Relaxed crystal structures

MnF3 (C2/c), relaxed in r2SCAN+U:
{"group": "C2/c", "cell": {"a": 8.903, "b": 5.049, "c": 7.281, "beta": 141.79}, "sites": [["Mn", "4a", 0, 0, 0], ["F", "4e", 0, 0.8805, 0.25], ["F", "8f", 0.1824, 0.2877, 0.2394]]}
